Relaxed structures from a DFT study of a vacancy of O in Ga2O3 (C2/m)

They can include metastable forms and reference structures, such as a clean host or a free molecule. Learned potentials proposed many of the starting structures, and made any amorphous part.

A periodic cell (Ga68O101), relaxed in HSE06:
169
Lattice="-3.3507 -4.5598 -11.2842 -1.3888 -12.1593 5.641 -10.8679 6.0797 -5.6454" pbc="T T T"
Ga -13.524 1.524 -15.27
O -13.054 -4.564 -13.494
O -13.068 -1.519 -13.491
O -13.068 1.521 -13.498
Ga -10.167 -2.993 -12.945
Ga -10.163 0.105 -12.944
O -9.193 -4.533 -12.662
O -9.195 -1.455 -12.661
Ga -13.405 -6.081 -12.336
Ga -13.382 -3.046 -12.331
Ga -13.383 0.008 -12.332
O -11.518 -6.081 -11.656
O -5.395 -4.56 -11.65
O -11.507 -3.031 -11.646
O -11.505 0.017 -11.65
O -13.585 -7.6 -10.937
O -7.441 -6.083 -10.921
O -13.561 -4.565 -10.926
O -7.443 -3.033 -10.926
O -13.555 -1.521 -10.922
Ga -11.667 1.527 -10.255
Ga -11.687 -10.619 -10.224
Ga -11.704 -7.599 -10.246
Ga -5.553 -6.079 -10.243
Ga -11.679 -4.579 -10.221
Ga -5.56 -3.039 -10.24
Ga -11.671 -1.529 -10.234
O -9.783 -7.603 -9.904
O -3.643 -6.079 -9.916
O -9.762 -4.569 -9.918
O -9.76 -1.528 -9.914
O -9.754 1.518 -9.913
Ga -8.789 -9.116 -9.637
Ga -8.79 -6.091 -9.636
Ga -8.78 -3.049 -9.625
Ga -8.781 -0.007 -9.619
O -12.014 -12.138 -9.078
O -12.015 -9.106 -9.084
O -5.887 -7.601 -9.075
O -12.014 -6.093 -9.082
O -5.903 -4.564 -9.078
O -12.008 -3.059 -9.077
O -5.901 -1.518 -9.083
O -12.003 -0.006 -9.084
O -12.007 3.037 -9.079
O -8.342 -12.128 -7.849
O -8.37 -9.076 -7.843
O -8.372 -6.125 -7.843
O -8.343 -3.072 -7.845
O -8.333 -0.017 -7.843
Ga -5.438 -10.643 -7.305
Ga -11.503 -8.863 -7.295
Ga -5.366 -7.602 -7.32
Ga -11.504 -6.335 -7.293
Ga -5.435 -4.559 -7.304
Ga -11.555 -3.143 -7.301
Ga -5.435 -1.521 -7.306
Ga -11.555 -0.045 -7.307
Ga -11.559 3.018 -7.306
O -4.453 -12.163 -7.019
O -10.594 -10.504 -7.017
O -4.426 -9.137 -7.015
O -4.428 -6.067 -7.013
O -10.596 -4.693 -7.015
O -4.449 -3.041 -7.015
O -10.586 -1.583 -7.015
O -10.578 1.492 -7.011
O -10.575 4.547 -7.025
Ga -8.675 -13.66 -6.697
Ga -8.695 -10.618 -6.687
Ga -8.498 -7.6 -6.652
Ga -8.696 -4.582 -6.686
Ga -2.522 -3.041 -6.694
Ga -8.675 -1.54 -6.691
Ga -8.667 1.512 -6.692
O -6.786 -13.668 -6.014
O -6.788 -10.617 -6.012
O -12.909 -9.114 -6.003
O -6.699 -7.6 -6
O -12.913 -6.086 -6.002
O -6.788 -4.583 -6.011
O -6.785 -1.534 -6.011
O -6.783 1.518 -6.009
O -8.834 -12.137 -5.284
O -8.82 -9.072 -5.293
O -8.821 -6.126 -5.293
O -2.695 -4.561 -5.279
O -8.836 -3.062 -5.282
O -2.718 -1.522 -5.28
O -8.831 -0.007 -5.28
O -8.828 3.042 -5.281
Ga -6.945 -12.157 -4.603
Ga -6.909 -9.128 -4.577
Ga -13.086 -7.605 -4.615
Ga -6.909 -6.067 -4.578
Ga -6.944 -3.038 -4.603
Ga -6.948 0.007 -4.595
Ga -6.942 3.055 -4.59
O -11.14 -7.603 -4.361
O -5.04 -15.199 -4.276
O -5.036 -12.154 -4.279
O -5.01 -9.121 -4.269
O -5.01 -6.076 -4.263
O -11.15 -4.563 -4.274
O -5.035 -3.045 -4.269
O -11.159 -1.517 -4.27
O -5.039 0.005 -4.273
O -11.157 1.523 -4.269
Ga -4.051 -13.679 -3.986
Ga -4.029 -10.646 -3.981
Ga -10.17 -9.117 -3.988
Ga -4.023 -7.599 -3.977
Ga -10.174 -6.085 -3.991
Ga -4.026 -4.552 -3.98
Ga -10.176 -3.039 -3.98
Ga -4.054 -1.517 -3.986
Ga -10.17 0.002 -3.98
Ga -10.167 3.043 -3.983
O -7.287 -10.637 -3.438
O -7.261 -7.597 -3.441
O -7.285 -4.558 -3.44
O -7.281 -1.518 -3.443
O -7.28 1.535 -3.437
O -3.598 -13.679 -2.213
O -3.594 -10.638 -2.206
O -9.721 -9.121 -2.213
O -3.582 -7.599 -2.201
O -9.721 -6.09 -2.218
O -3.582 -4.554 -2.202
O -9.717 -3.042 -2.21
O -3.596 -1.512 -2.208
O -3.598 1.536 -2.208
Ga -6.823 -10.64 -1.659
Ga -6.823 -7.594 -1.656
Ga -6.825 -4.548 -1.661
Ga -6.826 -1.5 -1.666
O -5.838 -12.16 -1.376
O -5.839 -9.117 -1.376
O -5.835 -6.071 -1.377
O -11.972 -4.567 -1.377
O -5.84 -3.027 -1.37
Ga -3.914 -12.16 -1.051
Ga -10.06 -4.564 -1.056
Ga -3.925 -3.033 -1.051
Ga -3.931 0.011 -1.054
Ga -3.923 -9.124 -1.047
Ga -10.053 -7.601 -1.045
Ga -3.921 -6.079 -1.049
O -2.034 -9.137 -0.363
O -8.169 -7.597 -0.366
O -2.034 -6.086 -0.363
O -8.174 -4.56 -0.376
O -2.037 -3.041 -0.363
O -4.096 -10.638 0.36
O -4.087 -7.601 0.36
O -10.223 -6.078 0.354
O -4.088 -4.557 0.364
Ga -2.197 -10.656 1.028
Ga -2.2 -7.606 1.043
Ga -2.198 -4.563 1.041
O -6.419 -9.113 1.366
O -6.414 -6.076 1.363
Ga -5.435 -10.636 1.654
Ga -5.43 -7.596 1.655
O -2.535 -12.169 2.204
O -2.54 -9.128 2.198
O -2.548 -6.078 2.205
Ga -2.087 -12.171 3.978
Ga -2.089 -9.125 3.973

A periodic cell (Ga68O101, charge +1, net moment 1 μB), relaxed in HSE06:
169
Lattice="-3.3507 -4.5598 -11.2842 -1.3888 -12.1593 5.641 -10.8679 6.0797 -5.6454" pbc="T T T"
Ga -13.522 -1.515 -15.264
Ga -13.519 1.519 -15.271
O -13.07 -4.556 -13.485
O -13.065 -1.519 -13.49
O -13.062 1.519 -13.495
Ga -10.175 0.001 -12.95
Ga -10.175 -3.036 -12.941
O -9.187 -1.517 -12.655
O -9.188 -4.555 -12.647
Ga -13.414 -6.07 -12.318
Ga -13.406 -3.036 -12.33
Ga -13.401 0 -12.336
O -5.386 -4.561 -11.653
O -11.519 -6.076 -11.636
O -11.514 -3.043 -11.641
O -11.513 -0.001 -11.649
O -7.439 -6.084 -10.954
O -13.572 -7.599 -10.919
O -13.573 -4.558 -10.921
O -7.442 -3.045 -10.918
O -13.565 -1.521 -10.926
Ga -5.55 -6.082 -10.263
Ga -11.669 -10.635 -10.249
Ga -11.683 -7.593 -10.242
Ga -11.682 -4.561 -10.238
Ga -5.558 -3.048 -10.241
Ga -11.674 -1.522 -10.24
Ga -11.681 1.514 -10.242
O -9.761 -7.588 -9.901
O -3.645 -6.078 -9.912
O -9.761 -4.574 -9.888
O -9.762 -1.532 -9.899
O -9.773 1.507 -9.913
Ga -8.774 -9.111 -9.614
Ga -8.743 -6.082 -9.612
Ga -8.772 -3.052 -9.608
Ga -8.78 -0.008 -9.624
O -12.014 -12.149 -9.086
O -12.012 -9.115 -9.089
O -5.928 -7.587 -9.087
O -12.029 -6.078 -9.079
O -5.927 -4.577 -9.086
O -12.019 -3.043 -9.081
O -5.905 -1.533 -9.072
O -12.021 -0.005 -9.081
O -12.002 3.041 -9.088
O -8.315 -12.18 -7.857
O -8.339 -9.125 -7.824
O -8.338 -3.033 -7.817
O -8.316 0.02 -7.849
Ga -5.442 -13.677 -7.303
Ga -5.443 -10.636 -7.305
Ga -11.561 -9.124 -7.318
Ga -5.432 -7.599 -7.325
Ga -11.568 -6.078 -7.314
Ga -5.432 -4.562 -7.324
Ga -11.564 -3.033 -7.312
Ga -5.442 -1.526 -7.298
Ga -11.568 0.003 -7.305
Ga -11.563 3.042 -7.308
O -10.542 -7.589 -7.056
O -10.544 -4.567 -7.051
O -4.457 -12.155 -7.013
O -10.569 -10.639 -7.013
O -4.457 -9.114 -7.012
O -4.45 -6.08 -7.017
O -4.455 -3.047 -7.012
O -10.573 -1.517 -7.007
O -10.576 1.522 -7.015
O -10.572 4.563 -7.027
Ga -8.667 -13.698 -6.69
Ga -8.66 -10.692 -6.697
Ga -2.533 -3.041 -6.694
Ga -8.664 -1.467 -6.689
Ga -8.668 1.534 -6.675
Ga -8.72 -7.747 -6.541
Ga -8.721 -4.411 -6.535
O -6.825 -7.556 -6.069
O -6.825 -4.601 -6.066
O -6.78 -13.684 -6.003
O -6.785 -10.631 -5.999
O -12.893 -9.112 -6.018
O -12.896 -6.079 -6.017
O -6.786 -1.528 -5.994
O -6.78 1.521 -5.995
O -8.859 -6.078 -5.387
O -8.827 -12.166 -5.282
O -2.694 -4.556 -5.283
O -2.696 -1.521 -5.284
O -8.832 0.009 -5.274
O -8.829 3.047 -5.275
O -8.836 -9.15 -5.229
O -8.838 -3.006 -5.225
Ga -6.943 -12.178 -4.587
Ga -6.931 -9.157 -4.561
Ga -13.069 -7.601 -4.607
Ga -6.916 -6.08 -4.636
Ga -6.931 -3.003 -4.558
Ga -6.941 0.017 -4.582
Ga -6.94 3.047 -4.592
O -5.038 -15.206 -4.268
O -5.036 -12.163 -4.27
O -5.032 -9.117 -4.282
O -11.14 -7.601 -4.307
O -5.023 -6.081 -4.294
O -11.143 -4.552 -4.305
O -5.031 -3.044 -4.284
O -11.17 -1.502 -4.268
O -5.031 0 -4.271
O -11.169 1.53 -4.266
Ga -4.049 -13.684 -3.98
Ga -4.047 -10.644 -3.981
Ga -4.034 -7.6 -3.984
Ga -10.177 -6.076 -3.992
Ga -4.035 -4.561 -3.987
Ga -4.04 -1.519 -3.99
Ga -10.177 0.014 -3.974
Ga -10.203 -9.134 -3.943
Ga -10.208 -3.018 -3.94
O -7.285 -7.592 -3.475
O -7.285 -4.567 -3.474
O -7.282 -10.659 -3.424
O -7.282 -1.501 -3.42
O -7.284 1.53 -3.43
O -3.589 -13.682 -2.207
O -3.593 -10.641 -2.208
O -9.707 -9.112 -2.192
O -3.587 -7.601 -2.21
O -9.705 -6.072 -2.226
O -3.588 -4.563 -2.212
O -9.712 -3.031 -2.19
O -3.583 -1.526 -2.219
O -3.581 1.513 -2.209
Ga -6.834 -7.598 -1.684
Ga -6.834 -4.564 -1.683
Ga -6.826 -10.646 -1.646
Ga -6.824 -1.514 -1.644
O -5.842 -12.168 -1.366
O -5.845 -9.116 -1.392
O -5.844 -6.081 -1.396
O -11.963 -4.556 -1.385
O -5.846 -3.046 -1.389
Ga -3.928 -12.162 -1.052
Ga -3.929 -9.12 -1.053
Ga -3.932 -6.081 -1.052
Ga -3.931 -3.044 -1.06
Ga -3.925 -0.007 -1.058
Ga -10.053 -7.587 -1.043
Ga -10.056 -4.557 -1.042
O -2.031 -9.126 -0.37
O -8.165 -7.591 -0.373
O -2.043 -6.079 -0.364
O -8.164 -4.557 -0.372
O -2.038 -3.043 -0.368
O -4.089 -10.641 0.357
O -4.09 -7.604 0.353
O -10.217 -6.075 0.352
O -4.096 -4.56 0.358
Ga -2.204 -10.635 1.039
Ga -2.212 -7.591 1.045
Ga -2.211 -4.558 1.039
O -6.417 -9.121 1.363
O -6.408 -6.073 1.373
Ga -5.43 -10.64 1.658
Ga -5.431 -7.601 1.652
O -2.523 -12.158 2.194
O -2.53 -9.119 2.2
O -2.56 -6.071 2.206
Ga -2.083 -12.156 3.974

A periodic cell (Ga68O101, charge +2), relaxed in HSE06:
169
Lattice="-3.3507 -4.5598 -11.2842 -1.3888 -12.1593 5.641 -10.8679 6.0797 -5.6454" pbc="T T T"
Ga -13.451 1.493 -15.261
O -13.103 -4.569 -13.486
O -13.088 -1.511 -13.495
O -13.036 1.521 -13.491
Ga -10.165 0.012 -12.955
Ga -10.133 -3.039 -12.923
O -9.137 -4.569 -12.643
O -9.145 -1.505 -12.645
Ga -13.42 0.015 -12.352
Ga -13.42 -6.093 -12.346
Ga -13.415 -3.036 -12.348
O -11.515 -6.081 -11.679
O -11.514 -3.042 -11.663
O -11.521 0.005 -11.678
O -5.458 -4.465 -11.65
O -7.418 -6.041 -10.962
O -13.539 -7.582 -10.936
O -13.568 -4.54 -10.897
O -13.562 -1.547 -10.909
Ga -11.697 -4.626 -10.319
Ga -11.694 -1.447 -10.321
Ga -11.668 -10.633 -10.249
Ga -11.649 -7.607 -10.246
Ga -5.559 -6.079 -10.233
Ga -5.338 -3.036 -10.189
Ga -11.663 1.534 -10.246
O -9.765 -4.574 -10.013
O -9.764 -1.49 -10.01
O -9.74 -7.56 -9.929
O -3.648 -6.056 -9.919
O -9.747 1.498 -9.922
Ga -8.77 -9.086 -9.634
Ga -8.739 -6.039 -9.633
Ga -8.745 -0.02 -9.624
O -12.011 -12.153 -9.082
O -12.015 -9.112 -9.089
O -5.907 -7.584 -9.084
O -12.024 -6.081 -9.094
O -5.9 -4.509 -9.116
Ga -9.642 -3.033 -9.086
O -5.906 -1.564 -9.113
O -12.022 0.007 -9.098
O -12.006 3.039 -9.088
O -11.68 -3.035 -9.048
O -8.277 -12.064 -7.919
O -8.313 -9.08 -7.859
O -8.323 -6.039 -7.851
O -8.406 -3.03 -7.789
O -8.327 -0.016 -7.839
Ga -5.444 -13.693 -7.286
Ga -5.444 -10.632 -7.298
Ga -11.557 -9.11 -7.313
Ga -5.45 -7.592 -7.305
Ga -11.579 -6.076 -7.313
Ga -5.45 -4.547 -7.315
Ga -5.449 -1.525 -7.316
Ga -11.574 0.006 -7.321
Ga -11.558 3.041 -7.313
Ga -11.638 -3.034 -7.163
O -4.439 -3.035 -7.057
O -4.479 -12.168 -6.989
O -10.561 -10.631 -7.03
O -4.462 -9.111 -7.006
O -10.576 -7.584 -7.022
O -4.461 -6.065 -7.036
O -10.585 -4.54 -7.037
O -10.582 -1.529 -7.036
O -10.579 1.516 -7.016
O -10.591 4.57 -6.996
Ga -8.637 -13.522 -6.846
Ga -8.662 -10.573 -6.699
Ga -8.666 -7.57 -6.704
Ga -2.523 -3.039 -6.698
Ga -8.671 1.521 -6.691
Ga -8.66 -4.566 -6.622
Ga -8.658 -1.498 -6.616
O -6.856 -13.77 -6.002
O -6.787 -10.651 -6.001
O -12.892 -9.122 -6.009
O -6.788 -7.588 -6.006
O -12.906 -6.066 -5.995
O -6.777 -4.547 -6.007
O -6.77 -1.524 -5.999
O -6.785 1.511 -5.988
O -8.815 -12.191 -5.317
O -8.833 -9.115 -5.286
O -8.836 -6.066 -5.278
O -2.693 -4.566 -5.296
O -2.69 -1.528 -5.305
O -8.836 -0.005 -5.26
O -8.834 3.039 -5.274
O -8.833 -3.036 -5.236
Ga -6.957 -12.156 -4.588
Ga -6.959 -9.119 -4.592
Ga -13.064 -7.601 -4.601
Ga -6.936 -6.088 -4.59
Ga -6.937 -3.048 -4.577
Ga -6.938 0.006 -4.576
Ga -6.95 3.04 -4.589
O -4.908 -15.192 -4.265
O -5.04 -12.183 -4.27
O -5.053 -9.132 -4.266
O -11.161 -7.6 -4.267
O -5.026 -6.098 -4.282
O -11.181 -4.561 -4.272
O -5.026 -3.069 -4.298
O -11.182 -1.531 -4.278
O -11.17 1.523 -4.274
O -5.018 -0.011 -4.241
Ga -3.961 -13.646 -3.965
Ga -4.071 -10.649 -3.974
Ga -10.176 -9.126 -3.983
Ga -4.057 -7.618 -3.981
Ga -10.18 -6.079 -3.979
Ga -4.03 -4.583 -3.998
Ga -10.189 -3.046 -3.965
Ga -4.045 -1.554 -4.047
Ga -10.199 -0.005 -3.98
Ga -10.188 3.044 -3.99
O -7.308 -10.654 -3.435
O -7.296 -7.604 -3.44
O -7.271 -4.571 -3.435
O -7.259 -1.518 -3.43
O -7.252 1.522 -3.412
O -3.531 -1.611 -2.28
O -3.547 -13.666 -2.195
O -3.571 -10.635 -2.204
O -9.721 -9.121 -2.205
O -3.547 -7.645 -2.219
O -9.719 -6.08 -2.208
O -3.565 -4.598 -2.225
O -9.728 -3.045 -2.203
O -3.663 1.523 -2.124
Ga -6.846 -10.651 -1.658
Ga -6.837 -7.604 -1.67
Ga -6.802 -4.574 -1.664
Ga -6.8 -1.529 -1.662
O -5.844 -12.168 -1.388
O -5.858 -9.131 -1.37
O -5.819 -6.101 -1.387
O -5.81 -3.049 -1.385
O -11.97 -4.56 -1.35
Ga -3.888 -0.153 -1.206
Ga -10.05 -7.602 -1.052
Ga -3.907 -6.11 -1.07
Ga -10.038 -4.564 -1.05
Ga -3.907 -3.104 -1.064
Ga -3.926 -12.16 -1.043
Ga -3.968 -9.132 -1.039
O -8.16 -7.608 -0.361
O -2.037 -6.092 -0.366
O -8.149 -4.553 -0.373
O -2.036 -3.026 -0.368
O -2.097 -9.129 -0.302
O -4.095 -7.597 0.341
O -10.19 -6.085 0.348
O -4.114 -10.65 0.381
O -4.078 -4.558 0.351
Ga -2.204 -4.557 1.044
Ga -2.231 -10.654 1.08
Ga -2.232 -7.592 1.084
O -6.418 -6.039 1.35
O -6.414 -9.108 1.404
Ga -5.45 -7.561 1.6
Ga -5.448 -10.637 1.679
O -2.58 -12.167 2.226
O -2.59 -9.127 2.238
O -2.546 -6.068 2.21
Ga -2.083 -12.153 3.989

A periodic cell (Ga68O101, charge +1, net moment 1 μB), relaxed in HSE06:
169
Lattice="-3.3507 -4.5598 -11.2842 -1.3888 -12.1593 5.641 -10.8679 6.0797 -5.6454" pbc="T T T"
Ga -13.507 1.518 -15.274
O -13.083 -4.566 -13.483
O -13.078 -1.511 -13.489
O -13.059 1.532 -13.502
Ga -10.165 0.005 -12.957
Ga -10.145 -3.041 -12.933
O -9.156 -4.567 -12.663
O -9.161 -1.513 -12.666
Ga -13.415 0.022 -12.357
Ga -13.413 -6.095 -12.343
Ga -13.407 -3.036 -12.342
O -11.522 -6.091 -11.672
O -5.408 -4.537 -11.653
O -11.514 -3.04 -11.659
O -11.526 0.014 -11.677
O -13.558 -7.594 -10.927
O -7.418 -6.082 -10.946
O -13.561 -4.537 -10.896
O -13.559 -1.545 -10.901
Ga -11.694 -4.626 -10.308
Ga -11.695 -1.449 -10.311
Ga -11.679 -10.639 -10.243
Ga -11.663 -7.613 -10.239
Ga -5.55 -6.083 -10.238
Ga -5.498 -3.037 -10.222
Ga -11.668 1.536 -10.244
O -9.768 -4.61 -10.015
O -9.769 -1.462 -10.015
O -9.751 -7.58 -9.917
O -3.643 -6.072 -9.914
O -9.753 1.508 -9.915
Ga -8.776 -9.107 -9.631
Ga -8.731 -6.068 -9.625
Ga -8.734 -0.003 -9.622
Ga -9.543 -3.036 -9.182
O -12.02 -12.158 -9.085
O -12.018 -9.119 -9.083
O -5.899 -7.595 -9.08
O -12.027 -6.086 -9.089
O -5.91 -4.548 -9.095
O -11.65 -3.037 -9.061
O -5.915 -1.527 -9.094
O -12.028 0.01 -9.092
O -12.014 3.042 -9.085
O -8.302 -12.117 -7.885
O -8.318 -9.103 -7.856
O -8.328 -6.058 -7.841
O -8.414 -3.036 -7.792
O -8.33 -0.012 -7.836
Ga -5.431 -13.683 -7.297
Ga -5.436 -10.632 -7.299
Ga -11.56 -9.117 -7.309
Ga -5.441 -7.595 -7.304
Ga -11.573 -6.084 -7.313
Ga -5.446 -4.552 -7.311
Ga -5.444 -1.517 -7.313
Ga -11.571 0.008 -7.316
Ga -11.559 3.04 -7.31
Ga -11.601 -3.037 -7.185
O -4.454 -12.158 -7.003
O -10.569 -10.636 -7.023
O -4.45 -9.112 -7.006
O -10.577 -7.594 -7.019
O -4.455 -6.071 -7.019
O -10.58 -4.558 -7.022
O -4.45 -3.035 -7.033
O -10.578 -1.518 -7.021
O -10.576 1.518 -7.017
O -10.574 4.56 -7.011
Ga -8.64 -13.606 -6.772
Ga -8.661 -10.609 -6.696
Ga -8.665 -7.59 -6.698
Ga -2.535 -3.034 -6.696
Ga -8.667 1.523 -6.693
Ga -8.662 -4.574 -6.625
Ga -8.659 -1.499 -6.622
O -6.802 -13.7 -6.009
O -6.777 -10.635 -6.005
O -12.9 -9.12 -6.01
O -6.782 -7.59 -6.006
O -12.906 -6.073 -6.006
O -6.777 -4.55 -6.002
O -6.774 -1.526 -6
O -6.783 1.513 -5.998
O -8.813 -12.155 -5.304
O -8.831 -9.111 -5.287
O -8.832 -6.073 -5.272
O -2.696 -4.561 -5.291
O -2.695 -1.522 -5.295
O -8.831 -0.004 -5.263
O -8.83 3.036 -5.278
O -8.831 -3.04 -5.241
Ga -6.946 -12.154 -4.596
Ga -6.952 -9.118 -4.597
Ga -13.066 -7.6 -4.604
Ga -6.935 -6.085 -4.589
Ga -6.934 -3.045 -4.579
Ga -6.937 0.004 -4.581
Ga -6.947 3.037 -4.592
O -5.007 -15.193 -4.272
O -5.034 -12.166 -4.271
O -5.043 -9.124 -4.267
O -11.159 -7.6 -4.272
O -5.025 -6.087 -4.274
O -11.17 -4.561 -4.277
O -5.024 -3.055 -4.28
O -11.169 -1.527 -4.275
O -5.024 -0.007 -4.267
O -11.16 1.52 -4.269
Ga -4.019 -13.671 -3.979
Ga -4.062 -10.643 -3.975
Ga -10.172 -9.122 -3.984
Ga -4.055 -7.608 -3.977
Ga -10.178 -6.08 -3.977
Ga -4.03 -4.57 -3.989
Ga -10.182 -3.045 -3.963
Ga -4.04 -1.535 -4.013
Ga -10.185 -0.004 -3.975
Ga -10.175 3.042 -3.985
O -7.298 -10.643 -3.439
O -7.288 -7.602 -3.439
O -7.272 -4.568 -3.432
O -7.269 -1.521 -3.433
O -7.268 1.52 -3.424
O -3.571 -13.672 -2.207
O -3.56 -10.627 -2.21
O -9.711 -9.121 -2.208
O -3.551 -7.628 -2.213
O -9.712 -6.08 -2.207
O -3.572 -4.582 -2.214
O -9.718 -3.049 -2.201
O -3.559 -1.564 -2.242
O -3.601 1.52 -2.186
Ga -6.84 -10.645 -1.664
Ga -6.835 -7.603 -1.666
Ga -6.811 -4.571 -1.66
Ga -6.806 -1.528 -1.663
O -5.837 -12.159 -1.387
O -5.848 -9.126 -1.377
O -5.824 -6.096 -1.382
O -11.962 -4.561 -1.37
O -5.823 -3.049 -1.376
Ga -3.922 -12.157 -1.052
Ga -10.049 -7.602 -1.052
Ga -3.913 -6.096 -1.056
Ga -3.913 -3.073 -1.054
Ga -3.895 -0.074 -1.129
Ga -3.955 -9.126 -1.04
Ga -10.045 -4.567 -1.044
O -8.166 -7.602 -0.364
O -2.035 -6.09 -0.363
O -8.156 -4.559 -0.365
O -2.03 -3.044 -0.366
O -2.075 -9.123 -0.324
O -4.1 -10.644 0.361
O -4.093 -7.6 0.352
O -10.21 -6.078 0.355
O -4.082 -4.566 0.356
Ga -2.2 -4.558 1.044
Ga -2.22 -10.65 1.069
Ga -2.219 -7.592 1.073
O -6.419 -9.115 1.374
O -6.42 -6.063 1.359
Ga -5.444 -7.583 1.631
Ga -5.44 -10.639 1.657
O -2.555 -12.166 2.211
O -2.558 -9.122 2.219
O -2.541 -6.072 2.21
Ga -2.075 -12.159 3.98

A periodic cell (Ga68O101, charge +2), relaxed in HSE06:
169
Lattice="-3.3507 -4.5598 -11.2842 -1.3888 -12.1593 5.641 -10.8679 6.0797 -5.6454" pbc="T T T"
Ga -13.517 -1.517 -15.259
Ga -13.507 1.515 -15.267
O -13.042 -4.57 -13.469
O -13.054 -1.522 -13.486
O -13.056 1.513 -13.492
Ga -10.164 -3.069 -12.903
Ga -10.168 -0.013 -12.935
O -9.188 -1.541 -12.636
O -9.21 -4.648 -12.543
Ga -13.444 -6.066 -12.294
Ga -13.402 -3.03 -12.332
Ga -13.396 -0.003 -12.332
O -5.364 -4.568 -11.662
O -11.436 -6.075 -11.592
O -11.518 -3.054 -11.62
O -11.507 -0.008 -11.637
O -7.415 -6.086 -11.044
O -13.575 -7.584 -10.914
O -13.582 -4.574 -10.916
O -7.445 -3.078 -10.925
O -13.562 -1.526 -10.924
Ga -9.146 -6.063 -10.556
Ga -11.651 -10.641 -10.236
Ga -11.732 -7.622 -10.197
Ga -5.54 -6.087 -10.241
Ga -11.74 -4.528 -10.189
Ga -5.558 -3.061 -10.246
Ga -11.668 -1.515 -10.229
Ga -11.677 1.515 -10.234
O -3.638 -6.08 -9.908
O -9.753 -1.556 -9.88
O -9.772 1.499 -9.901
O -9.795 -7.576 -9.844
O -9.805 -4.572 -9.817
Ga -8.746 -9.078 -9.595
Ga -8.748 -3.076 -9.591
Ga -8.782 -0.021 -9.621
O -11.998 -12.152 -9.071
O -12.025 -9.133 -9.063
O -5.933 -7.584 -9.085
O -12.059 -6.079 -9.068
O -5.936 -4.588 -9.086
O -12.047 -3.022 -9.055
O -5.909 -1.548 -9.08
O -12.019 -0.001 -9.072
O -11.99 3.045 -9.082
O -8.316 -12.19 -7.853
O -8.339 -9.112 -7.802
O -8.341 -3.054 -7.799
O -8.31 0.023 -7.848
Ga -5.449 -13.679 -7.302
Ga -5.453 -10.632 -7.303
Ga -11.547 -9.133 -7.299
Ga -5.432 -7.601 -7.321
Ga -11.559 -6.083 -7.312
Ga -5.427 -4.562 -7.326
Ga -11.564 -3.027 -7.293
Ga -5.431 -1.528 -7.313
Ga -11.566 0.008 -7.297
Ga -11.536 3.05 -7.305
O -10.524 -7.59 -7.055
O -10.542 -4.568 -7.05
O -4.467 -12.153 -7.014
O -10.561 -10.65 -6.998
O -4.455 -9.117 -7.012
O -4.45 -6.081 -7.015
O -4.45 -3.05 -7.007
O -10.571 -1.513 -6.995
O -10.568 1.523 -7.006
O -10.543 4.567 -7.021
Ga -8.672 -13.704 -6.683
Ga -8.655 -10.705 -6.696
Ga -2.52 -3.044 -6.701
Ga -8.664 -1.458 -6.697
Ga -8.666 1.536 -6.667
Ga -8.735 -7.786 -6.474
Ga -8.755 -4.377 -6.478
O -6.84 -7.536 -6.077
O -6.833 -4.591 -6.063
O -6.787 -13.701 -6.006
O -6.79 -10.632 -5.992
O -12.884 -9.113 -6.01
O -12.885 -6.078 -6.013
O -6.781 -1.53 -6.018
O -6.769 1.522 -5.986
O -8.862 -6.07 -5.394
O -8.828 -12.179 -5.279
O -2.687 -4.555 -5.284
O -2.68 -1.522 -5.301
O -8.831 0.022 -5.278
O -8.811 3.042 -5.255
O -8.833 -9.172 -5.192
O -8.847 -2.987 -5.204
Ga -6.952 -12.187 -4.586
Ga -13.058 -7.599 -4.605
Ga -6.909 -6.08 -4.625
Ga -6.915 -3.023 -4.614
Ga -6.932 0.035 -4.628
Ga -6.935 3.042 -4.565
Ga -6.929 -9.168 -4.536
O -5.038 -15.216 -4.269
O -5.046 -12.17 -4.274
O -5.033 -9.117 -4.285
O -11.127 -7.603 -4.304
O -5.02 -6.086 -4.299
O -11.131 -4.54 -4.293
O -5.032 -3.043 -4.276
O -5.035 -0.002 -4.258
O -11.166 1.528 -4.25
O -11.173 -1.493 -4.249
Ga -4.064 -13.69 -3.978
Ga -4.067 -10.65 -3.974
Ga -4.028 -7.604 -3.98
Ga -10.178 -6.072 -3.983
Ga -4.034 -4.567 -4.005
Ga -4.03 -1.519 -4.034
Ga -10.167 0.016 -3.965
Ga -10.21 -9.143 -3.915
Ga -10.209 -3.003 -3.911
O -7.282 -7.59 -3.47
O -7.257 -4.549 -3.459
O -7.322 -1.503 -3.511
O -7.276 -10.671 -3.413
O -7.248 1.502 -3.401
O -3.55 -1.53 -2.272
O -3.584 -13.685 -2.213
O -3.593 -10.639 -2.209
O -9.694 -9.111 -2.174
O -3.593 -7.596 -2.204
O -9.686 -6.066 -2.223
O -3.602 -4.567 -2.225
O -9.675 -3.007 -2.167
O -3.603 1.51 -2.223
Ga -6.935 -1.521 -1.783
Ga -6.829 -7.588 -1.677
Ga -6.823 -4.541 -1.659
Ga -6.814 -10.647 -1.64
O -5.835 -12.172 -1.36
O -5.842 -9.111 -1.392
O -5.843 -6.064 -1.387
O -11.942 -4.543 -1.385
O -5.866 -2.972 -1.309
Ga -3.915 -12.163 -1.058
Ga -3.927 -9.117 -1.051
Ga -3.863 -3.047 -1.117
Ga -3.852 -0.014 -1.122
Ga -10.029 -7.583 -1.029
Ga -3.935 -6.082 -1.041
Ga -10.039 -4.557 -1.04
O -2.032 -9.123 -0.359
O -8.152 -7.583 -0.36
O -2.046 -6.068 -0.359
O -8.16 -4.546 -0.355
O -2.019 -3.035 -0.371
O -4.084 -10.643 0.354
O -4.091 -7.597 0.357
O -10.203 -6.07 0.358
O -4.096 -4.53 0.351
Ga -2.199 -10.633 1.041
Ga -2.207 -4.556 1.043
Ga -2.215 -7.587 1.055
O -6.414 -9.11 1.363
O -6.391 -6.043 1.391
Ga -5.434 -10.632 1.637
Ga -5.43 -7.586 1.656
O -2.505 -12.155 2.199
O -2.534 -9.12 2.203
O -2.576 -6.065 2.21
Ga -2.046 -12.153 3.975
